Relaxed structures: P-31m Ta2N(0001) on Pmc21 AlGaN2(010) [wurtzite (10-10)]

2 cells of Ta2N(0001) on 3 of AlGaN2(010), with [11-20] along [001]; the film is strained by +3.1% and −3.6% in the plane and +0.7% along its normal. The learned potential PET-MAD placed the film on the substrate, for up to three pairs of terminations. DFT then relaxed up to 6 Å on each side of the interface, with the rest of the substrate held and the rest of the film rigid, and the same atoms of each slab alone.

The interface (24 Al, 24 Ga, 66 N and 36 Ta atoms), relaxed in r2SCAN+rVV10:
150
Lattice="0 5.0877 0 -9.4244 0 0 0 0 50.4" pbc="T T F"
N -6.283 1.965 7.543
N -3.141 1.965 7.543
N 0 1.965 7.543
Ga -6.283 0.17 7.756
Ga -3.142 0.17 7.756
Ga 0 0.17 7.756
Al -7.853 2.531 8.305
Al -4.711 2.531 8.305
Al -1.57 2.531 8.305
N -7.853 4.422 8.412
N -4.712 4.422 8.412
N -1.57 4.422 8.412
N -7.854 1.895 10.147
N -4.713 1.895 10.147
N -1.571 1.895 10.147
Al -7.854 0.012 10.231
Al -4.712 0.012 10.231
Al -1.571 0.012 10.231
Ga -6.283 2.53 11.074
Ga -3.142 2.53 11.074
Ga 0 2.53 11.074
N -6.283 4.499 11.056
N -3.142 4.499 11.056
N 0 4.499 11.056
Ga -6.283 0.002 12.914
Ga -3.141 0.002 12.914
Ga 0 0.002 12.914
N -6.283 1.963 12.943
N -3.141 1.963 12.943
N 0 1.963 12.943
Al -7.854 2.544 13.815
Al -4.712 2.544 13.815
Al -1.571 2.544 13.815
N -7.854 4.433 13.852
N -4.712 4.433 13.852
N -1.571 4.433 13.852
Al -7.854 0 15.618
Al -4.712 0 15.618
Al -1.571 0 15.618
N -7.854 1.889 15.58
N -4.712 1.889 15.58
N -1.571 1.889 15.58
Ga -6.283 2.546 16.519
Ga -3.141 2.546 16.519
Ga 0 2.546 16.519
N -6.283 4.507 16.49
N -3.141 4.507 16.49
N 0 4.507 16.49
Ga -6.283 0.002 18.349
Ga -3.141 0.002 18.349
Ga 0 0.002 18.349
N -6.283 1.963 18.378
N -3.141 1.963 18.378
N 0 1.963 18.378
Al -7.854 2.544 19.25
Al -4.712 2.544 19.25
Al -1.571 2.544 19.25
N -7.854 4.433 19.288
N -4.712 4.433 19.288
N -1.571 4.433 19.288
N -7.854 1.889 21.015
N -4.712 1.889 21.015
N -1.571 1.889 21.015
Al -7.854 0 21.053
Al -4.712 0 21.053
Al -1.571 0 21.053
N -6.283 4.507 21.925
N -3.141 4.507 21.925
N 0 4.507 21.925
Ga -6.283 2.546 21.954
Ga -3.141 2.546 21.954
Ga 0 2.546 21.954
Ga -6.283 0.003 23.778
Ga -3.143 0.003 23.78
Ga 0.001 0.002 23.78
N -9.423 1.96 23.811
N -6.283 1.96 23.806
N -3.143 1.96 23.811
Al -7.85 2.546 24.68
Al -4.716 2.545 24.68
Al -1.571 2.545 24.68
N -7.852 4.432 24.709
N -4.714 4.431 24.709
N -1.571 4.431 24.706
N -7.843 1.862 26.434
N -4.724 1.861 26.434
N -1.571 1.861 26.439
Al -7.853 5.072 26.478
Al -4.714 5.072 26.478
Al -1.571 5.069 26.477
N -9.42 4.474 27.309
N -6.283 4.457 27.324
N -3.146 4.474 27.309
Ga -9.413 2.449 27.438
Ga -3.154 2.448 27.438
Ga -6.283 2.416 27.488
Ta -6.283 4.533 29.312
Ta -3.12 4.511 29.331
Ta -0.022 4.511 29.331
Ta -1.571 1.89 29.695
Ta -7.945 1.951 29.795
Ta -4.622 1.951 29.795
N -6.284 1.028 30.804
N -1.572 3.69 30.779
Ta -7.856 0.222 32
Ta -4.711 0.222 32
Ta -1.571 0.281 31.956
Ta -3.142 2.822 31.995
Ta -0.001 2.822 31.995
Ta -6.284 2.731 32.079
N -9.394 1.093 33.236
N -3.174 1.093 33.236
N -7.888 3.621 33.28
N -4.68 3.62 33.28
Ta -7.864 1.942 34.542
Ta -4.704 1.942 34.543
Ta -1.572 1.933 34.454
Ta -6.284 4.483 34.469
Ta -3.13 4.497 34.528
Ta -0.013 4.497 34.53
N -6.283 1.038 35.726
N -1.571 3.581 35.726
Ta -7.85 0.184 36.93
Ta -4.718 0.18 36.933
Ta -3.138 2.728 36.93
Ta -0.006 2.724 36.933
Ta -1.575 0.192 36.976
Ta -6.287 2.736 36.976
N -9.4 1.025 38.208
N -3.171 1.027 38.208
N -7.883 3.571 38.208
N -4.688 3.569 38.208
Ta -1.574 1.867 39.427
Ta -6.286 4.41 39.427
Ta -7.853 1.865 39.469
Ta -4.715 1.866 39.469
Ta -3.141 4.409 39.469
Ta -0.003 4.41 39.469
N -6.281 1.022 40.646
N -1.569 3.566 40.646
Ta -7.884 0.12 41.865
Ta -4.681 0.118 41.868
Ta -1.574 0.172 41.945
Ta -9.393 2.662 41.868
Ta -6.286 2.716 41.945
Ta -3.171 2.664 41.865
N -9.418 0.932 42.841
N -3.149 0.937 42.845
N -7.861 3.481 42.845
N -4.706 3.476 42.841

The strained slab of P-31m Ta2N(0001) alone (18 N and 36 Ta atoms), relaxed in r2SCAN+rVV10:
54
Lattice="0 5.0877 0 -9.4244 0 0 0 0 26.88" pbc="T T F"
Ta -1.577 2.059 6.789
Ta -6.289 4.602 6.79
Ta -7.91 2.171 6.958
Ta -4.668 2.172 6.957
Ta -9.38 4.716 6.958
Ta -3.197 4.715 6.958
N -6.289 1.154 8.051
N -1.577 3.698 8.051
Ta -7.847 0.242 9.263
Ta -4.73 0.243 9.263
Ta -1.576 0.228 9.342
Ta -6.288 2.772 9.342
Ta -3.135 2.786 9.263
Ta -0.018 2.787 9.262
N -9.388 1.101 10.538
N -3.189 1.1 10.538
N -7.902 3.644 10.538
N -4.676 3.645 10.537
Ta -1.577 1.954 11.743
Ta -6.289 4.498 11.742
Ta -7.864 1.951 11.81
Ta -4.713 1.952 11.812
Ta -3.151 4.495 11.81
Ta -0.001 4.496 11.812
N -6.288 1.042 13.008
N -1.576 3.586 13.008
Ta -7.855 0.189 14.213
Ta -4.723 0.185 14.216
Ta -3.143 2.733 14.213
Ta -0.011 2.729 14.216
Ta -1.58 0.197 14.258
Ta -6.292 2.74 14.258
N -9.405 1.03 15.491
N -3.176 1.032 15.491
N -7.888 3.576 15.491
N -4.693 3.574 15.491
Ta -1.579 1.871 16.71
Ta -6.291 4.415 16.71
Ta -7.858 1.87 16.751
Ta -4.721 1.871 16.751
Ta -3.146 4.414 16.751
Ta -0.008 4.415 16.751
N -6.287 1.027 17.928
N -1.574 3.571 17.928
Ta -7.889 0.125 19.148
Ta -3.176 2.669 19.148
Ta -4.686 0.123 19.151
Ta -1.579 0.177 19.228
Ta -9.398 2.667 19.151
Ta -6.291 2.721 19.228
N -9.423 0.937 20.123
N -3.154 0.942 20.128
N -7.866 3.486 20.128
N -4.711 3.481 20.123

The interface (24 Al, 24 Ga, 66 N and 36 Ta atoms), relaxed in r2SCAN+rVV10:
150
Lattice="0 5.0877 0 -9.4244 0 0 0 0 50.4" pbc="T T F"
N -6.283 1.965 7.421
N -3.141 1.965 7.421
N 0 1.965 7.421
Ga -6.283 0.17 7.634
Ga -3.142 0.17 7.634
Ga 0 0.17 7.634
Al -7.853 2.531 8.183
Al -4.711 2.531 8.183
Al -1.57 2.531 8.183
N -7.853 4.422 8.289
N -4.712 4.422 8.289
N -1.57 4.422 8.289
N -7.854 1.895 10.025
N -4.713 1.895 10.025
N -1.571 1.895 10.025
Al -7.854 0.012 10.109
Al -4.712 0.012 10.109
Al -1.571 0.012 10.109
N -6.283 4.499 10.934
N -3.142 4.499 10.934
N 0 4.499 10.934
Ga -6.283 2.53 10.952
Ga -3.142 2.53 10.952
Ga 0 2.53 10.952
Ga -6.283 0.002 12.792
Ga -3.141 0.002 12.792
Ga 0 0.002 12.792
N -6.283 1.963 12.821
N -3.141 1.963 12.821
N 0 1.963 12.821
Al -7.854 2.544 13.693
Al -4.712 2.544 13.693
Al -1.571 2.544 13.693
N -7.854 4.433 13.731
N -4.712 4.433 13.731
N -1.571 4.433 13.731
Al -7.854 0 15.496
Al -4.712 0 15.496
Al -1.571 0 15.496
N -7.854 1.889 15.458
N -4.712 1.889 15.458
N -1.571 1.889 15.458
Ga -6.283 2.546 16.397
Ga -3.141 2.546 16.397
Ga 0 2.546 16.397
N -6.283 4.507 16.368
N -3.141 4.507 16.368
N 0 4.507 16.368
Ga -6.283 0.002 18.227
Ga -3.141 0.002 18.227
Ga 0 0.002 18.227
N -6.283 1.963 18.256
N -3.141 1.963 18.256
N 0 1.963 18.256
Al -7.854 2.544 19.128
Al -4.712 2.544 19.128
Al -1.571 2.544 19.128
N -7.854 4.433 19.166
N -4.712 4.433 19.166
N -1.571 4.433 19.166
Al -7.854 0 20.931
Al -4.712 0 20.931
Al -1.571 0 20.931
N -7.854 1.889 20.893
N -4.712 1.889 20.893
N -1.571 1.889 20.893
Ga -6.283 2.546 21.832
Ga -3.141 2.546 21.832
Ga 0 2.546 21.832
N -6.283 4.507 21.803
N -3.141 4.507 21.803
N 0 4.507 21.803
Ga -6.281 5.086 23.649
N -6.279 1.955 23.683
N -3.119 1.959 23.68
N -0.017 1.958 23.679
Ga -3.125 5.087 23.675
Ga -0.017 5.086 23.674
Al -7.873 2.536 24.518
Al -4.686 2.538 24.521
Al -1.567 2.552 24.59
N -7.845 4.421 24.579
N -4.719 4.424 24.584
N -1.571 4.446 24.652
N -7.877 1.846 26.263
N -4.672 1.851 26.267
Al -7.845 5.056 26.348
N -1.561 1.888 26.359
Al -4.716 5.057 26.359
Al -1.577 5.082 26.482
Ga -6.277 2.507 27.059
N -9.354 4.438 27.209
N -3.212 4.452 27.228
Ga -9.389 2.473 27.339
Ga -3.149 2.504 27.333
N -6.292 4.446 27.27
N -1.592 0.465 28.815
N -6.263 1.722 28.79
Ta -0.011 4.53 29.285
Ta -6.238 4.75 29.314
Ta -3.228 4.62 29.368
Ta -1.614 2.063 29.84
Ta -7.907 1.92 29.937
Ta -4.604 2.105 29.862
N -4.79 0.343 30.927
N -0.06 3.046 30.924
Ta -3.19 1.222 32.138
Ta -7.899 3.849 32.074
Ta -4.787 3.777 32.102
Ta -1.64 3.851 32.113
Ta -6.34 1.223 32.151
Ta -0.064 1.323 32.227
N -7.885 0.415 33.409
N -1.665 0.419 33.411
N -6.393 2.958 33.379
N -3.176 2.962 33.369
Ta -4.777 2.123 34.613
Ta -0.065 4.667 34.613
Ta -7.928 2.114 34.657
Ta -1.63 2.113 34.656
Ta -6.342 4.657 34.656
Ta -3.215 4.658 34.657
N -4.777 0.427 35.862
N -0.065 2.971 35.862
Ta -6.343 1.28 37.066
Ta -3.211 1.284 37.069
Ta -0.068 1.273 37.112
Ta -7.924 3.828 37.069
Ta -4.78 3.817 37.112
Ta -1.631 3.824 37.066
N -7.881 0.436 38.34
N -1.665 0.44 38.342
N -6.377 2.984 38.342
N -3.169 2.98 38.34
Ta -4.773 2.147 39.543
Ta -0.061 4.691 39.543
Ta -7.926 2.135 39.599
Ta -1.629 2.128 39.641
Ta -6.341 4.672 39.641
Ta -3.214 4.679 39.599
N -4.78 0.469 40.78
N -0.068 3.013 40.78
Ta -3.197 1.375 41.946
Ta -7.91 3.919 41.946
Ta -6.368 1.414 41.977
Ta -1.656 3.958 41.977
Ta -9.41 1.322 42.091
Ta -4.698 3.866 42.091
N -7.835 0.531 42.968
N -3.123 3.075 42.968

The strained slab of P-31m Ta2N(0001) alone (18 N and 36 Ta atoms), relaxed in r2SCAN+rVV10:
54
Lattice="0 5.0877 0 -9.4244 0 0 0 0 28" pbc="T T F"
N -1.63 0.222 6.872
N -6.342 2.766 6.872
Ta -4.801 2 7.816
Ta -0.088 4.544 7.816
Ta -7.843 1.929 7.867
Ta -1.613 1.92 7.934
Ta -6.325 4.464 7.934
Ta -3.131 4.472 7.867
N -4.719 0.288 9.093
N -0.007 2.832 9.093
Ta -3.161 1.167 10.237
Ta -7.873 3.711 10.237
Ta -6.288 1.169 10.263
Ta -0.022 1.155 10.299
Ta -4.734 3.699 10.299
Ta -1.575 3.713 10.263
N -7.84 0.314 11.526
N -1.62 0.319 11.52
N -6.332 2.863 11.52
N -3.128 2.858 11.526
Ta -4.725 2.026 12.749
Ta -0.013 4.57 12.749
Ta -7.875 2.017 12.794
Ta -1.577 2.015 12.793
Ta -6.29 4.559 12.793
Ta -3.163 4.56 12.794
N -4.724 0.329 13.999
N -0.012 2.873 13.999
Ta -6.291 1.183 15.203
Ta -3.159 1.187 15.206
Ta -0.015 1.175 15.249
Ta -7.871 3.731 15.206
Ta -4.728 3.719 15.249
Ta -1.579 3.727 15.203
N -7.829 0.339 16.477
N -1.613 0.343 16.478
N -6.325 2.887 16.478
N -3.116 2.883 16.477
Ta -7.873 2.038 17.736
Ta -4.72 2.05 17.68
Ta -3.161 4.581 17.736
Ta -0.008 4.594 17.68
Ta -1.577 2.03 17.777
Ta -6.289 4.574 17.777
N -4.728 0.372 18.917
N -0.015 2.915 18.917
Ta -6.315 1.317 20.113
Ta -3.145 1.278 20.082
Ta -7.857 3.822 20.082
Ta -1.603 3.861 20.113
Ta -9.357 1.225 20.227
Ta -4.645 3.769 20.227
N -7.782 0.434 21.105
N -3.07 2.977 21.105
